Relaxed structures: P4/mmm FePd(100) on Fm-3m Mg2Ge(110)

3 cells of FePd(100) on 1 of Mg2Ge(110), with [011] along [1-10]; the film is strained by −1.6% and −4.1% in the plane and +3.1% along its normal. The learned potential PET-MAD placed the film on the substrate, for up to three pairs of terminations. DFT then relaxed up to 6 Å on each side of the interface, with the rest of the substrate held and the rest of the film rigid, and the same atoms of each slab alone.

The interface (15 Fe, 10 Ge, 20 Mg and 15 Pd atoms), relaxed in r2SCAN+rVV10:
60
Lattice="4.4848 0 0 0 6.3425 0 0 0 48" pbc="T T F"
Ge 2.243 3.172 6.742
Mg 0.001 1.714 6.835
Mg 0.001 4.628 6.838
Ge 0 0 8.958
Mg 2.243 1.612 8.989
Mg 2.244 4.731 8.988
Mg 0 1.586 11.255
Ge 2.242 3.171 11.255
Mg 0 4.757 11.255
Ge 0 0 13.498
Mg 2.242 1.586 13.498
Mg 2.242 4.757 13.498
Mg 0 1.586 15.74
Ge 2.242 3.171 15.74
Mg 0 4.757 15.74
Ge 0 0 17.983
Mg 2.242 1.586 17.983
Mg 2.242 4.757 17.983
Mg 0 1.586 20.225
Ge 2.242 3.171 20.225
Mg 0 4.757 20.225
Mg 2.227 1.587 22.473
Mg 2.257 4.752 22.474
Ge 0 6.34 22.498
Ge 2.241 3.166 24.699
Mg 4.361 1.554 24.768
Mg 0.119 4.773 24.765
Mg 1.568 2.021 27.124
Mg 2.906 4.315 27.122
Ge 4.481 6.337 27.332
Fe 3.749 2.099 28.754
Fe 0.726 4.233 28.753
Fe 2.238 6.337 28.756
Pd 1.489 2.122 30.078
Pd 2.985 4.209 30.078
Pd 4.48 6.337 30.121
Fe 3.733 2.108 31.499
Fe 0.742 4.223 31.499
Fe 2.237 6.336 31.489
Pd 1.491 2.107 32.853
Pd 2.983 4.223 32.853
Pd 4.48 6.336 32.86
Fe 3.732 2.108 34.209
Fe 0.742 4.222 34.209
Fe 2.237 6.337 34.209
Pd 1.49 2.108 35.601
Pd 2.985 4.222 35.601
Pd 4.48 6.337 35.601
Fe 3.732 2.108 36.993
Fe 0.742 4.222 36.993
Fe 2.237 6.337 36.993
Pd 1.49 2.108 38.386
Pd 2.985 4.222 38.386
Pd 4.48 6.337 38.386
Fe 3.732 2.108 39.778
Fe 0.742 4.222 39.778
Fe 2.237 6.337 39.778
Pd 1.49 2.108 41.17
Pd 2.985 4.222 41.17
Pd 4.48 6.337 41.17

The strained slab of P4/mmm FePd(100) alone (15 Fe and 15 Pd atoms), relaxed in r2SCAN+rVV10:
30
Lattice="4.4848 0 0 0 6.3425 0 0 0 25.6" pbc="T T F"
Fe 3.729 2.105 6.786
Fe 0.739 4.219 6.786
Fe 2.234 6.333 6.786
Pd 1.487 2.105 7.936
Pd 2.982 4.219 7.936
Pd 4.477 6.333 7.936
Fe 3.73 2.106 9.316
Fe 0.74 4.22 9.316
Fe 2.235 6.334 9.316
Pd 1.489 2.108 10.731
Pd 2.984 4.222 10.731
Pd 4.479 6.336 10.731
Fe 3.732 2.109 12.104
Fe 0.742 4.223 12.104
Fe 2.237 6.338 12.104
Pd 1.49 2.109 13.496
Pd 2.985 4.223 13.496
Pd 4.48 6.338 13.496
Fe 3.732 2.109 14.888
Fe 0.742 4.223 14.888
Fe 2.237 6.338 14.888
Pd 1.49 2.109 16.281
Pd 2.985 4.223 16.281
Pd 4.48 6.338 16.281
Fe 3.732 2.109 17.673
Fe 0.742 4.223 17.673
Fe 2.237 6.338 17.673
Pd 1.49 2.109 19.065
Pd 2.985 4.223 19.065
Pd 4.48 6.338 19.065

The interface (15 Fe, 10 Ge, 20 Mg and 15 Pd atoms), relaxed in r2SCAN+rVV10:
60
Lattice="4.4848 0 0 0 6.3425 0 0 0 48" pbc="T T F"
Ge 2.243 3.172 6.829
Mg 0.001 1.714 6.921
Mg 0.001 4.628 6.924
Ge 0 0 9.044
Mg 2.243 1.612 9.076
Mg 2.244 4.731 9.075
Mg 0 1.586 11.342
Ge 2.242 3.171 11.342
Mg 0 4.757 11.342
Ge 0 0 13.584
Mg 2.242 1.586 13.584
Mg 2.242 4.757 13.584
Mg 0 1.586 15.827
Ge 2.242 3.171 15.827
Mg 0 4.757 15.827
Ge 0 0 18.069
Mg 2.242 1.586 18.069
Mg 2.242 4.757 18.069
Mg 0 1.586 20.312
Ge 2.242 3.171 20.312
Mg 0 4.757 20.312
Mg 2.226 1.578 22.531
Mg 2.261 4.754 22.534
Ge 0.001 6.338 22.545
Ge 2.24 3.164 24.736
Mg 4.372 1.547 24.787
Mg 0.112 4.787 24.791
Mg 1.601 1.992 27.12
Mg 2.884 4.314 27.125
Ge 4.479 6.328 27.227
Pd 3.768 2.082 28.636
Pd 0.712 4.225 28.637
Pd 2.238 6.325 28.676
Fe 1.521 2.131 30.073
Fe 2.957 4.176 30.074
Fe 4.48 6.324 30.091
Pd 3.747 2.09 31.458
Pd 0.73 4.215 31.459
Pd 2.238 6.324 31.458
Fe 1.499 2.098 32.842
Fe 2.978 4.208 32.841
Fe 4.48 6.324 32.849
Pd 3.733 2.096 34.213
Pd 0.743 4.21 34.213
Pd 2.238 6.324 34.213
Fe 1.491 2.096 35.605
Fe 2.986 4.21 35.605
Fe 4.481 6.324 35.605
Pd 3.733 2.096 36.998
Pd 0.743 4.21 36.998
Pd 2.238 6.324 36.998
Fe 1.491 2.096 38.39
Fe 2.986 4.21 38.39
Fe 4.481 6.324 38.39
Pd 3.733 2.096 39.782
Pd 0.743 4.21 39.782
Pd 2.238 6.324 39.782
Fe 1.491 2.096 41.174
Fe 2.986 4.21 41.174
Fe 4.481 6.324 41.174

The strained slab of P4/mmm FePd(100) alone (15 Fe and 15 Pd atoms), relaxed in r2SCAN+rVV10:
30
Lattice="4.4848 0 0 0 6.3425 0 0 0 25.6" pbc="T T F"
Pd 3.737 2.094 6.606
Pd 0.747 4.208 6.606
Pd 2.242 6.322 6.606
Fe 1.494 2.094 7.94
Fe 2.989 4.208 7.94
Fe 4.484 6.322 7.94
Pd 3.737 2.094 9.35
Pd 0.747 4.208 9.35
Pd 2.242 6.322 9.35
Fe 1.494 2.094 10.759
Fe 2.989 4.208 10.759
Fe 4.484 6.322 10.759
Pd 3.737 2.094 12.104
Pd 0.747 4.208 12.104
Pd 2.242 6.322 12.104
Fe 1.494 2.094 13.496
Fe 2.989 4.208 13.496
Fe 4.484 6.322 13.496
Pd 3.737 2.094 14.888
Pd 0.747 4.208 14.888
Pd 2.242 6.322 14.888
Fe 1.494 2.094 16.281
Fe 2.989 4.208 16.281
Fe 4.484 6.322 16.281
Pd 3.737 2.094 17.673
Pd 0.747 4.208 17.673
Pd 2.242 6.322 17.673
Fe 1.494 2.094 19.065
Fe 2.989 4.208 19.065
Fe 4.484 6.322 19.065
